Relaxed structures from a DFT study of Ti on In's site in In3AlAs4 (P-43m)

They can include metastable forms and reference structures, such as a clean host or a free molecule. Learned potentials proposed many of the starting structures, and made any amorphous part.

A periodic cell (Al6As24In17Ti, charge +1), relaxed in r2SCAN+rVV10:
48
Lattice="-5.9727 -5.9727 5.9727 -5.9727 5.9727 5.9727 -5.9727 0 -11.9455" pbc="T T T"
As -7.309 1.505 -7.471
In -8.968 -2.972 -5.977
Al -11.92 0.001 -5.977
Al -5.948 0.013 -5.974
In -8.949 3.002 -5.968
As -7.396 -1.423 -4.561
As -10.613 -4.463 -4.469
As -13.275 -1.499 -4.481
As -10.499 1.429 -4.548
As -4.547 1.444 -4.529
Ti -11.946 -2.977 -2.978
In -14.922 -0.019 -2.973
In -8.96 -0.019 -3
In -2.984 -0.001 -2.987
In -11.941 2.991 -2.988
In -5.982 2.987 -2.962
As -10.61 -1.491 -1.488
As -16.492 -1.419 -1.411
As -4.538 -1.431 -1.433
As -13.385 1.435 -1.424
As -7.417 1.407 -1.426
As -10.515 4.537 -1.421
In -8.964 -3.002 -0.008
Al -11.967 0.003 0.006
Al -5.967 -0.005 -0.002
Al -0.023 0.014 0.002
In -8.953 2.977 0.005
As -13.385 -1.414 1.449
As -7.408 -1.432 1.413
As -10.508 1.412 1.421
As -4.547 1.437 1.439
As -7.403 4.539 1.433
In -5.955 -2.988 2.961
In -14.951 0.014 3.008
In -8.955 -0.015 2.986
In -2.962 0.012 2.963
In -11.93 2.988 2.971
In -5.98 2.987 3.002
As -7.394 -4.529 4.528
As -4.529 -1.415 4.526
As -13.365 1.438 4.533
As -10.506 -1.429 4.56
As -7.402 1.411 4.552
In -8.951 -3.003 5.977
Al -11.95 -0.004 5.976
In -8.962 2.976 5.964
As -10.495 1.405 7.398
As -7.399 4.534 7.393

A periodic cell (Al6As24In17Ti, charge -1, atomic moments summing to 1.6 μB), relaxed in r2SCAN+rVV10:
48
Lattice="-5.9727 -5.9727 5.9727 -5.9727 5.9727 5.9727 -5.9727 0 -11.9455" pbc="T T T"
In -8.918 0.011 -8.926
As -7.329 1.451 -7.425
In -8.993 -3.019 -5.961
Al -6.001 -0.011 -5.958
In -8.922 2.955 -5.986
As -10.588 -4.517 -4.516
As -13.294 -1.453 -4.525
As -7.428 -1.442 -4.531
As -10.508 1.435 -4.545
As -4.542 1.423 -4.54
Ti -11.947 -2.982 -2.985
In -5.994 -2.986 -2.972
In -14.89 -0.024 -3.02
In -8.994 -0.025 -2.957
In -2.984 0.001 -2.987
In -11.942 2.988 -2.985
As -10.594 -1.452 -1.45
As -16.456 -1.438 -1.439
As -4.544 -1.43 -1.425
As -13.378 1.435 -1.427
As -7.4 1.422 -1.432
As -10.517 4.545 -1.418
In -8.996 -2.955 -0.02
Al -17.887 -0.01 -0.01
Al -11.932 0.013 0.005
Al -5.962 0.009 0.009
In -8.957 2.981 -0.005
As -13.374 -1.42 1.433
As -7.402 -1.431 1.425
As -10.514 1.445 1.448
As -4.509 1.427 1.426
As -7.397 4.54 1.428
In -11.946 -2.985 2.983
In -5.967 -2.985 2.99
In -14.969 0.012 2.952
In -8.957 -0.003 2.987
In -5.942 2.989 2.974
As -7.398 -4.55 4.54
As -10.516 -1.429 4.549
As -4.541 -1.42 4.541
As -13.404 1.426 4.547
As -7.397 1.445 4.523
In -8.919 -2.954 5.988
Al -11.954 0.01 5.967
Al -5.981 0.013 5.967
In -8.957 2.981 5.975
As -10.513 1.424 7.404
As -7.397 4.542 7.393

A periodic cell (Al6As24In17Ti, charge -3, atomic moments summing to 1.5 μB), relaxed in r2SCAN+rVV10:
48
Lattice="-5.9727 -5.9727 5.9727 -5.9727 5.9727 5.9727 -5.9727 0 -11.9455" pbc="T T T"
In -8.876 0.021 -8.872
As -7.215 1.433 -7.414
In -8.875 2.92 -6.042
In -9.115 -3.028 -5.933
Al -11.952 0 -5.939
Al -6.033 -0.084 -5.848
As -10.491 1.476 -4.56
As -13.363 4.533 -4.551
As -7.504 -1.504 -4.469
As -10.588 -4.565 -4.427
As -13.218 -1.513 -4.446
As -4.558 1.32 -4.439
In -14.816 -0.015 -2.989
In -11.907 3.017 -2.957
In -6.009 -2.954 -2.86
In -2.913 -0.021 -2.938
In -8.926 0.101 -2.943
Ti -11.742 -2.918 -2.801
As -16.415 -1.418 -1.423
As -4.522 -1.391 -1.361
As -10.56 -1.112 -1.389
As -13.403 1.529 -1.379
As -7.318 1.496 -1.402
As -10.481 4.57 -1.392
In -9.84 -3.66 -0.839
Al -17.857 -0.004 0.014
In -8.964 2.968 0.017
Al -6.012 -0.022 0.102
Al -11.944 0.16 0.07
As -7.595 -1.589 1.175
As -13.295 -1.466 1.384
As -7.353 4.514 1.449
As -4.489 1.411 1.466
As -10.515 1.514 1.555
In -6.057 -2.873 2.873
In -8.843 -0.053 2.886
In -14.839 -0.033 2.933
In -11.847 -2.951 3.001
In -5.904 2.983 3.017
As -7.323 -4.525 4.541
As -4.586 -1.404 4.521
As -7.386 1.425 4.536
As -10.402 -1.414 4.559
As -13.329 1.381 4.622
In -8.872 -2.982 6.023
Al -11.874 -0.025 5.991
In -8.966 2.952 5.989
As -10.489 1.413 7.465

A periodic cell (Al6As24In17Ti, charge -2, atomic moments summing to 0.8 μB), relaxed in r2SCAN+rVV10:
48
Lattice="-5.9727 -5.9727 5.9727 -5.9727 5.9727 5.9727 -5.9727 0 -11.9455" pbc="T T T"
In -8.894 0.026 -8.908
As -7.247 1.427 -7.406
Al -11.907 -5.954 -5.953
In -8.901 2.956 -6.039
In -9.1 -3.008 -5.945
Al -6.016 -0.074 -5.852
Al -11.951 -0.029 -5.924
As -10.486 1.471 -4.565
As -13.364 4.535 -4.552
As -7.479 -1.509 -4.487
As -10.581 -4.544 -4.419
As -13.202 -1.574 -4.423
As -4.563 1.331 -4.435
In -14.807 -0.035 -3.004
In -8.886 0.111 -2.98
In -11.908 3.02 -2.956
In -5.986 -2.962 -2.873
In -2.907 -0.018 -2.941
Ti -11.698 -2.941 -2.727
As -10.625 -1.074 -1.476
As -16.431 -1.396 -1.423
As -4.518 -1.39 -1.371
As -13.411 1.517 -1.383
As -7.331 1.488 -1.39
As -10.48 4.573 -1.393
In -9.788 -3.621 -0.787
In -8.965 2.977 0.024
Al -6.013 -0.034 0.1
Al -11.97 0.159 0.088
As -7.586 -1.597 1.181
As -13.311 -1.471 1.396
As -4.505 1.42 1.458
As -10.502 1.492 1.545
As -7.354 4.51 1.455
In -6.043 -2.893 2.865
In -8.831 -0.067 2.894
In -14.837 -0.028 2.947
In -11.859 -2.954 3.018
In -5.915 2.975 3.032
As -7.333 -4.512 4.536
As -4.58 -1.407 4.511
As -10.415 -1.407 4.555
As -13.328 1.392 4.614
As -7.38 1.406 4.553
In -8.89 -2.98 6.014
Al -11.882 -0.026 5.999
In -8.964 2.953 5.976
As -10.475 1.406 7.455

A periodic cell (Al6As24In17Ti, charge -2, atomic moments summing to 2 μB), relaxed in r2SCAN+rVV10:
48
Lattice="-5.9727 -5.9727 5.9727 -5.9727 5.9727 5.9727 -5.9727 0 -11.9455" pbc="T T T"
In -8.93 -0.001 -8.93
As -10.517 -1.426 -7.399
As -7.359 1.417 -7.398
In -8.997 -3.022 -5.953
Al -11.941 0.002 -5.962
In -8.921 2.973 -6.002
Al -6 -0.018 -5.942
As -10.495 1.439 -4.55
As -10.588 -4.523 -4.519
As -13.225 -1.491 -4.493
As -7.44 -1.438 -4.523
As -4.538 1.426 -4.544
In -14.861 -0.043 -3.05
Ti -11.967 -3.062 -2.958
In -6.001 -2.979 -2.973
In -2.984 0 -2.985
In -11.938 2.978 -2.985
In -9.017 -0.036 -2.936
As -10.637 -1.486 -1.479
As -16.455 -1.423 -1.45
As -4.552 -1.425 -1.418
As -13.38 1.432 -1.43
As -7.394 1.434 -1.444
As -10.518 4.55 -1.415
In -9.006 -2.944 -0.045
Al -17.891 -0.005 -0.019
Al -11.934 0.002 -0.015
Al -5.97 0.03 0.008
In -8.955 2.98 -0.006
As -13.369 -1.42 1.423
As -7.416 -1.413 1.411
As -10.529 1.449 1.443
As -4.513 1.433 1.433
As -7.392 4.545 1.42
In -14.965 0.011 2.944
In -11.929 -2.968 2.989
In -5.977 -2.973 2.977
In -8.953 0.03 2.981
In -5.945 2.996 2.979
As -7.407 -4.539 4.542
As -13.399 1.425 4.545
As -7.384 1.445 4.533
As -10.496 -1.406 4.558
In -8.905 -2.929 6.016
Al -11.944 0.022 5.967
In -8.959 2.983 5.971
As -10.513 1.428 7.408
As -7.395 4.543 7.39

A periodic cell (Al6As24In17Ti, atomic moments summing to 0.8 μB), relaxed in r2SCAN+rVV10:
48
Lattice="-5.9727 -5.9727 5.9727 -5.9727 5.9727 5.9727 -5.9727 0 -11.9455" pbc="T T T"
In -8.917 0.004 -8.959
As -7.303 1.453 -7.45
In -8.984 -3.003 -5.964
Al -11.927 0.012 -5.989
Al -5.967 -0.012 -5.965
In -8.917 2.974 -5.992
As -10.488 1.433 -4.556
As -10.603 -4.513 -4.499
As -13.271 -1.461 -4.517
As -7.409 -1.443 -4.547
As -4.539 1.431 -4.537
Ti -11.943 -2.981 -2.986
In -14.897 -0.026 -3.001
In -8.973 -0.027 -2.984
In -2.978 -0.001 -2.989
In -11.934 2.984 -2.994
In -5.972 2.984 -2.977
As -10.603 -1.458 -1.467
As -16.465 -1.437 -1.435
As -4.536 -1.432 -1.432
As -13.381 1.436 -1.427
As -7.405 1.411 -1.433
As -10.508 4.532 -1.422
In -8.983 -2.984 -0.027
Al -11.945 0.013 0.007
Al -5.961 -0.002 -0.001
In -8.948 2.974 -0.001
As -13.372 -1.421 1.438
As -7.405 -1.437 1.411
As -10.507 1.429 1.437
As -4.521 1.425 1.43
As -7.394 4.537 1.427
In -5.957 -2.988 2.969
In -14.957 0.006 2.975
In -8.951 -0.013 2.984
In -11.945 2.984 2.987
In -5.955 2.985 2.979
As -7.389 -4.542 4.53
As -4.528 -1.423 4.528
As -13.382 1.425 4.535
As -7.392 1.429 4.529
As -10.501 -1.435 4.556
In -8.922 -2.985 5.988
Al -11.947 -0.002 5.97
In -8.956 2.974 5.964
As -10.498 1.411 7.398
As -7.393 4.53 7.385
Al -11.933 -0.008 11.933

A periodic cell (Al12As48In35Ti, charge +1), relaxed in r2SCAN+rVV10:
96
Lattice="5.9727 11.9455 5.9727 5.9727 5.9727 -11.9455 -5.9727 11.9455 -5.9727" pbc="T T T"
As 1.335 19.424 -16.416
In 2.975 17.929 -14.913
As 1.425 16.478 -13.375
As 4.521 25.304 -13.367
Al 0 11.938 -11.939
In -2.98 14.929 -11.948
In 2.998 14.93 -11.942
Al 0.019 17.922 -11.95
Al 5.973 17.923 -11.942
In 2.978 20.89 -11.947
Al 5.967 23.883 -11.947
As 1.441 13.362 -10.515
As 7.395 13.386 -10.515
As -1.418 16.495 -10.53
As 4.543 16.499 -10.516
As 1.421 19.351 -10.508
As 4.528 22.465 -10.522
As 7.394 25.313 -10.519
As 4.631 10.447 -10.444
In 2.997 5.988 -8.978
Ti 5.969 8.963 -8.961
In 0.002 14.932 -8.95
In 5.972 14.948 -8.957
In 2.989 17.924 -8.952
In 8.952 17.924 -8.964
In 5.971 20.905 -8.957
In 2.979 23.892 -8.954
In 5.97 26.866 -8.96
In 2.995 11.944 -8.937
As 4.636 7.48 -7.473
As 7.307 10.441 -7.475
As 1.415 10.521 -7.401
As -1.452 13.374 -7.391
As 4.548 13.386 -7.399
As 1.425 16.498 -7.397
As 7.401 16.5 -7.399
As 4.542 19.355 -7.394
As 1.426 22.466 -7.395
As 7.416 22.468 -7.393
As 4.548 25.312 -7.399
Al 0.006 5.978 -5.984
In 2.995 8.985 -5.979
Al 5.956 11.942 -5.976
Al -0.008 11.954 -5.964
In 2.984 14.941 -5.968
In 8.946 14.932 -5.975
In -2.997 14.954 -5.965
Al -0.002 17.925 -5.966
Al 5.971 17.922 -5.973
Al 11.923 17.923 -5.967
In 2.98 20.908 -5.966
In 8.965 20.89 -5.97
As 1.442 7.407 -4.56
As 7.398 13.362 -4.554
As -1.452 10.528 -4.544
As 4.548 10.521 -4.535
As 1.428 13.377 -4.545
As -1.427 16.489 -4.538
As 4.546 16.498 -4.545
As 10.516 16.482 -4.544
As 1.422 19.354 -4.535
As 7.394 19.357 -4.539
As 4.536 22.469 -4.54
In -2.98 5.974 -2.995
In 2.998 5.98 -2.991
In 0.005 8.968 -2.988
In 5.972 8.963 -2.973
In 2.987 11.96 -2.981
In 0.01 14.936 -2.984
In 5.981 14.941 -2.996
In 2.984 17.922 -2.986
In -0.021 20.902 -2.979
In 5.957 20.909 -2.985
In 2.969 23.889 -2.986
As 1.426 4.548 -1.44
As -1.421 7.391 -1.425
As 4.542 7.405 -1.422
As 1.429 10.525 -1.426
As -1.426 13.382 -1.432
As 4.554 13.386 -1.431
As 1.43 16.494 -1.427
As 7.424 16.504 -1.434
As 4.539 19.35 -1.427
As 1.411 22.469 -1.415
Al 0.019 5.971 0.003
In 2.989 8.969 0.002
Al 5.971 11.949 -0.001
In 2.99 14.938 -0.004
In 2.974 20.901 -0.002
As 4.544 10.526 1.432
As 1.428 13.384 1.426
As 7.4 13.379 1.423
As 4.551 16.498 1.418
In 2.972 5.968 2.971
In 5.971 14.936 2.972
As 4.547 13.38 4.535

A periodic cell (Al12As48In35Ti, atomic moments summing to 0.8 μB), relaxed in r2SCAN+rVV10:
96
Lattice="5.9727 11.9455 5.9727 5.9727 5.9727 -11.9455 -5.9727 11.9455 -5.9727" pbc="T T T"
As 1.334 19.378 -16.451
In 2.96 17.938 -14.944
As 1.431 16.485 -13.375
As 4.529 19.352 -13.381
As 4.522 25.306 -13.377
In 2.954 20.915 -11.972
In 3.016 8.97 -11.922
Al 0.009 11.942 -11.941
In -2.98 14.93 -11.944
In 2.992 14.928 -11.95
Al 0.007 17.91 -11.94
Al 5.96 17.925 -11.949
Al 5.963 23.887 -11.949
As 4.637 10.488 -10.48
As 1.444 13.363 -10.511
As -1.417 16.48 -10.513
As 4.54 16.494 -10.517
As 1.43 19.348 -10.512
As 7.392 19.352 -10.522
As 4.527 22.459 -10.528
In 3.016 5.996 -8.952
In 0.007 8.962 -8.958
Ti 5.971 8.96 -8.963
In 3.014 11.926 -8.966
In 8.927 11.924 -8.953
In 5.971 14.937 -8.96
In 2.986 17.922 -8.954
In 8.953 17.926 -8.963
In 5.971 20.911 -8.958
In 2.984 23.894 -8.958
In 5.973 26.875 -8.961
In 0.002 14.919 -8.949
As 4.642 7.433 -7.442
As 1.437 10.518 -7.4
As 7.304 10.485 -7.441
As -1.445 13.372 -7.388
As 4.54 13.382 -7.4
As 1.422 16.492 -7.398
As 7.401 16.494 -7.401
As 4.546 19.351 -7.397
As 1.427 22.463 -7.4
As 7.419 22.461 -7.392
As 4.55 25.315 -7.398
Al 0.011 5.978 -5.976
In 3.019 8.95 -6.002
Al 0 11.945 -5.973
Al 5.966 11.952 -5.967
In 2.985 14.939 -5.971
In 8.953 14.931 -5.97
Al -0.011 17.916 -5.971
Al 5.981 17.925 -5.97
In 2.983 20.906 -5.969
In -3.016 14.919 -5.949
As 1.448 7.41 -4.557
As -1.441 10.527 -4.546
As 4.54 10.518 -4.543
As 1.425 13.379 -4.546
As 7.396 13.377 -4.54
As -1.444 16.487 -4.544
As 4.547 16.499 -4.544
As 10.516 16.487 -4.546
As 1.42 19.344 -4.545
As 7.413 19.352 -4.54
As 4.546 22.464 -4.543
In 0.001 2.988 -2.99
In -2.983 5.976 -2.992
In 2.993 5.97 -2.991
In 0.006 8.968 -2.998
In 5.97 8.96 -2.986
In 2.985 11.952 -2.988
In -0.009 14.933 -2.989
In 5.978 14.946 -2.984
In 2.984 17.922 -2.985
In -0.017 20.895 -2.989
In 2.981 23.887 -2.987
As 1.432 4.544 -1.432
As -1.421 7.405 -1.438
As 4.539 7.404 -1.428
As 1.422 10.527 -1.43
As 4.547 13.381 -1.43
As 1.423 16.491 -1.431
As 7.42 16.503 -1.43
As 4.549 19.348 -1.43
As 1.419 22.452 -1.435
Al 0.007 5.98 -0.007
In 2.983 8.967 -0.003
Al 5.971 11.947 -0.002
In 2.985 14.936 -0.001
In 2.983 20.902 -0.004
As 1.429 7.41 1.427
As 4.541 10.523 1.427
As 7.401 13.374 1.425
As 4.55 16.495 1.421
As 1.423 19.342 1.422
As 4.542 13.377 4.539
Al 5.969 11.938 5.965

A periodic cell (Al6As24In17Ti, charge +1), relaxed in HSE06:
48
Lattice="-5.9727 -5.9727 5.9727 -5.9727 5.9727 5.9727 -5.9727 0 -11.9455" pbc="T T T"
As -7.309 1.505 -7.471
In -8.968 -2.972 -5.977
Al -11.92 0.001 -5.977
Al -5.948 0.013 -5.974
In -8.949 3.002 -5.968
As -7.396 -1.423 -4.561
As -10.613 -4.463 -4.469
As -13.275 -1.499 -4.481
As -10.499 1.429 -4.548
As -4.547 1.444 -4.529
Ti -11.946 -2.977 -2.978
In -14.922 -0.019 -2.973
In -8.96 -0.019 -3
In -2.984 -0.001 -2.987
In -11.941 2.991 -2.988
In -5.982 2.987 -2.962
As -10.61 -1.491 -1.488
As -16.492 -1.419 -1.411
As -4.538 -1.431 -1.433
As -13.385 1.435 -1.424
As -7.417 1.407 -1.426
As -10.515 4.537 -1.421
In -8.964 -3.002 -0.008
Al -11.967 0.003 0.006
Al -5.967 -0.005 -0.002
Al -0.023 0.014 0.002
In -8.953 2.977 0.005
As -13.385 -1.414 1.449
As -7.408 -1.432 1.413
As -10.508 1.412 1.421
As -4.547 1.437 1.439
As -7.403 4.539 1.433
In -5.955 -2.988 2.961
In -14.951 0.014 3.008
In -8.955 -0.015 2.986
In -2.962 0.012 2.963
In -11.93 2.988 2.971
In -5.98 2.987 3.002
As -7.394 -4.529 4.528
As -4.529 -1.415 4.526
As -13.365 1.438 4.533
As -10.506 -1.429 4.56
As -7.402 1.411 4.552
In -8.951 -3.003 5.977
Al -11.95 -0.004 5.976
In -8.962 2.976 5.964
As -10.495 1.405 7.398
As -7.399 4.534 7.393

A periodic cell (Al6As24In17Ti, charge -1, net moment 2 μB), relaxed in HSE06:
48
Lattice="-5.9727 -5.9727 5.9727 -5.9727 5.9727 5.9727 -5.9727 0 -11.9455" pbc="T T T"
In -8.922 0.006 -8.924
As -10.513 -1.425 -7.402
As -7.345 1.436 -7.414
In -8.989 -3.023 -5.962
Al -6.007 -0.015 -5.955
In -8.925 2.95 -5.985
As -10.571 -4.532 -4.528
As -13.314 -1.439 -4.539
As -7.432 -1.449 -4.524
As -10.509 1.435 -4.541
As -4.54 1.424 -4.542
Ti -11.946 -2.982 -2.984
In -5.995 -2.984 -2.965
In -14.894 -0.02 -3.02
In -8.991 -0.021 -2.955
In -2.985 0.002 -2.987
In -11.942 2.989 -2.985
As -16.455 -1.446 -1.447
As -10.574 -1.438 -1.435
As -4.542 -1.429 -1.424
As -13.377 1.435 -1.431
As -7.4 1.429 -1.434
As -10.517 4.545 -1.42
In -8.991 -2.954 -0.016
Al -17.882 -0.013 -0.014
Al -11.929 0.014 0.009
Al -5.964 0.011 0.01
In -8.959 2.982 -0.004
As -13.374 -1.426 1.431
As -7.401 -1.432 1.431
As -4.506 1.426 1.427
As -7.4 4.542 1.426
As -10.517 1.452 1.455
In -11.944 -2.985 2.98
In -5.967 -2.985 2.993
In -14.965 0.007 2.951
In -8.957 0.001 2.986
In -5.943 2.99 2.965
As -7.4 -4.549 4.541
As -10.514 -1.43 4.542
As -13.407 1.427 4.546
As -7.395 1.452 4.517
In -8.924 -2.954 5.985
Al -11.952 0.011 5.966
Al -5.986 0.015 5.966
In -8.954 2.982 5.975
As -10.513 1.43 7.406
As -7.396 4.543 7.394

A periodic cell (Al6As24In17Ti, net moment 1 μB), relaxed in HSE06:
48
Lattice="-5.9727 -5.9727 5.9727 -5.9727 5.9727 5.9727 -5.9727 0 -11.9455" pbc="T T T"
In -8.928 0.013 -8.953
As -10.502 -1.422 -7.41
As -7.318 1.456 -7.435
In -8.983 -2.999 -5.96
Al -5.972 -0.007 -5.961
In -8.931 2.975 -5.987
As -10.601 -4.509 -4.504
As -13.286 -1.453 -4.524
As -7.415 -1.439 -4.538
As -10.496 1.438 -4.544
As -4.542 1.438 -4.536
Ti -11.95 -2.976 -2.981
In -5.977 -2.986 -2.982
In -14.904 -0.024 -2.996
In -8.982 -0.027 -2.977
In -2.985 0.004 -2.987
In -11.943 2.989 -2.985
In -5.978 2.988 -2.978
As -10.602 -1.452 -1.448
As -16.473 -1.433 -1.432
As -4.536 -1.433 -1.431
As -13.389 1.437 -1.425
As -7.413 1.416 -1.434
As -10.51 4.54 -1.426
In -8.981 -2.977 -0.019
Al -11.955 0.016 0.016
Al -5.966 0.001 -0.001
In -8.955 2.979 0
As -13.386 -1.423 1.442
As -7.406 -1.435 1.419
As -10.51 1.436 1.442
As -4.528 1.43 1.432
As -7.403 4.539 1.433
In -5.96 -2.985 2.979
In -14.96 0.017 2.979
In -8.956 -0.01 2.986
In -5.96 2.989 2.983
As -7.399 -4.535 4.534
As -13.385 1.431 4.542
As -7.401 1.436 4.53
As -10.508 -1.433 4.555
In -8.934 -2.979 5.988
Al -11.949 0.001 5.976
Al -5.96 0.017 5.961
In -8.957 2.979 5.972
As -10.5 1.416 7.407
As -7.402 4.538 7.398
Al -11.943 -0.002 11.939

A periodic cell (Al6As24In17Ti, charge -3, net moment 2 μB), relaxed in HSE06:
48
Lattice="-5.9727 -5.9727 5.9727 -5.9727 5.9727 5.9727 -5.9727 0 -11.9455" pbc="T T T"
In -8.893 0.015 -8.877
As -7.249 1.416 -7.411
In -8.875 2.924 -6.036
In -9.099 -3.028 -5.918
Al -6.034 -0.074 -5.852
Al -11.952 0.011 -5.947
As -10.486 1.477 -4.559
As -13.232 -1.489 -4.461
As -7.498 -1.497 -4.458
As -13.36 4.538 -4.542
As -10.578 -4.584 -4.446
As -4.559 1.325 -4.435
In -14.827 -0.013 -2.994
In -11.904 3.011 -2.955
In -6.004 -2.96 -2.861
In -2.922 -0.022 -2.936
In -8.934 0.1 -2.93
Ti -11.75 -2.922 -2.813
As -16.418 -1.431 -1.436
As -4.528 -1.393 -1.354
As -10.548 -1.118 -1.368
As -13.412 1.527 -1.386
As -7.315 1.486 -1.391
As -10.48 4.572 -1.393
In -9.837 -3.671 -0.841
Al -17.855 -0.008 0.003
In -8.962 2.965 0.017
Al -6.009 -0.025 0.121
Al -11.94 0.162 0.066
As -7.589 -1.597 1.178
As -13.302 -1.459 1.39
As -7.358 4.519 1.447
As -4.473 1.425 1.452
As -10.503 1.508 1.559
In -6.056 -2.863 2.876
In -8.829 -0.06 2.884
In -14.845 -0.023 2.943
In -11.858 -2.955 3.003
In -5.908 2.977 3.002
As -7.323 -4.523 4.532
As -10.397 -1.418 4.546
As -4.579 -1.418 4.534
As -7.393 1.44 4.534
As -13.321 1.378 4.622
In -8.86 -2.969 6.014
Al -11.866 -0.028 5.987
In -8.964 2.961 5.998
As -10.497 1.424 7.468

A periodic cell (Al6As24In17Ti, charge -2, net moment 3 μB), relaxed in HSE06:
48
Lattice="-5.9727 -5.9727 5.9727 -5.9727 5.9727 5.9727 -5.9727 0 -11.9455" pbc="T T T"
In -8.932 -0.008 -8.925
As -7.364 1.412 -7.401
Al -11.94 0.001 -5.96
In -8.917 2.973 -6.009
In -8.998 -3.017 -5.947
Al -6.006 -0.018 -5.946
As -10.574 -4.537 -4.528
As -13.255 -1.477 -4.513
As -7.435 -1.444 -4.514
As -10.494 1.446 -4.548
As -4.54 1.426 -4.546
Ti -11.956 -3.046 -2.962
In -5.997 -2.981 -2.966
In -14.867 -0.046 -3.04
In -2.983 0.005 -2.987
In -11.937 2.982 -2.983
In -9.016 -0.036 -2.941
As -10.609 -1.471 -1.454
As -16.46 -1.433 -1.454
As -4.549 -1.422 -1.42
As -13.383 1.437 -1.431
As -7.398 1.433 -1.446
As -10.515 4.549 -1.416
In -8.996 -2.952 -0.036
Al -17.889 -0.009 -0.019
Al -11.938 0.003 -0.013
Al -5.971 0.031 0.009
In -8.957 2.977 -0.005
As -13.369 -1.427 1.425
As -7.418 -1.412 1.419
As -4.511 1.429 1.437
As -10.534 1.453 1.446
As -7.394 4.544 1.419
In -14.961 0.007 2.944
In -11.929 -2.974 2.989
In -5.977 -2.976 2.974
In -8.952 0.043 2.981
In -5.948 2.994 2.971
As -7.407 -4.536 4.544
As -10.497 -1.404 4.547
As -4.549 -1.434 4.546
As -13.4 1.423 4.542
As -7.38 1.451 4.532
In -8.919 -2.933 6.008
Al -11.94 0.024 5.968
In -8.958 2.984 5.968
As -10.506 1.429 7.412
As -7.398 4.54 7.392

A periodic cell (Al6As24In17Ti, charge +1), relaxed in DD-RSH-CAM:
48
Lattice="-5.9727 -5.9727 5.9727 -5.9727 5.9727 5.9727 -5.9727 0 -11.9455" pbc="T T T"
As -7.309 1.505 -7.471
In -8.968 -2.972 -5.977
Al -11.92 0.001 -5.977
Al -5.948 0.013 -5.974
In -8.949 3.002 -5.968
As -7.396 -1.423 -4.561
As -10.613 -4.463 -4.469
As -13.275 -1.499 -4.481
As -10.499 1.429 -4.548
As -4.547 1.444 -4.529
Ti -11.946 -2.977 -2.978
In -14.922 -0.019 -2.973
In -8.96 -0.019 -3
In -2.984 -0.001 -2.987
In -11.941 2.991 -2.988
In -5.982 2.987 -2.962
As -10.61 -1.491 -1.488
As -16.492 -1.419 -1.411
As -4.538 -1.431 -1.433
As -13.385 1.435 -1.424
As -7.417 1.407 -1.426
As -10.515 4.537 -1.421
In -8.964 -3.002 -0.008
Al -11.967 0.003 0.006
Al -5.967 -0.005 -0.002
Al -0.023 0.014 0.002
In -8.953 2.977 0.005
As -13.385 -1.414 1.449
As -7.408 -1.432 1.413
As -10.508 1.412 1.421
As -4.547 1.437 1.439
As -7.403 4.539 1.433
In -5.955 -2.988 2.961
In -14.951 0.014 3.008
In -8.955 -0.015 2.986
In -2.962 0.012 2.963
In -11.93 2.988 2.971
In -5.98 2.987 3.002
As -7.394 -4.529 4.528
As -4.529 -1.415 4.526
As -13.365 1.438 4.533
As -10.506 -1.429 4.56
As -7.402 1.411 4.552
In -8.951 -3.003 5.977
Al -11.95 -0.004 5.976
In -8.962 2.976 5.964
As -10.495 1.405 7.398
As -7.399 4.534 7.393

A periodic cell (Al6As24In17Ti, charge -1, net moment 2 μB), relaxed in DD-RSH-CAM:
48
Lattice="-5.9727 -5.9727 5.9727 -5.9727 5.9727 5.9727 -5.9727 0 -11.9455" pbc="T T T"
In -8.923 0.004 -8.924
As -10.517 -1.423 -7.398
As -7.348 1.427 -7.406
In -8.989 -3.025 -5.963
Al -6.008 -0.018 -5.952
In -8.926 2.948 -5.984
As -10.568 -4.541 -4.536
As -13.318 -1.431 -4.548
As -7.432 -1.449 -4.524
As -10.513 1.432 -4.543
As -4.543 1.42 -4.546
Ti -11.946 -2.981 -2.984
In -5.995 -2.985 -2.963
In -8.99 -0.019 -2.954
In -2.984 0.001 -2.987
In -11.942 2.99 -2.985
As -16.455 -1.446 -1.447
As -10.57 -1.428 -1.425
As -4.544 -1.427 -1.421
As -13.373 1.432 -1.429
As -7.395 1.427 -1.431
As -10.519 4.549 -1.416
In -8.99 -2.953 -0.014
Al -17.88 -0.016 -0.017
Al -11.927 0.018 0.012
Al -5.964 0.011 0.01
In -8.959 2.982 -0.005
As -13.371 -1.424 1.427
As -7.396 -1.43 1.429
As -4.506 1.423 1.424
As -7.397 4.545 1.423
As -10.518 1.452 1.455
In -11.944 -2.985 2.978
In -5.968 -2.986 2.994
In -14.964 0.005 2.95
In -8.957 0 2.986
In -5.943 2.989 2.963
As -7.397 -4.553 4.545
As -10.519 -1.427 4.544
As -13.406 1.423 4.549
As -7.394 1.452 4.517
In -8.925 -2.953 5.983
Al -11.953 0.012 5.966
Al -5.987 0.018 5.963
In -8.954 2.982 5.975
As -10.517 1.428 7.403
As -7.393 4.546 7.39
In -8.923 -0.018 8.924
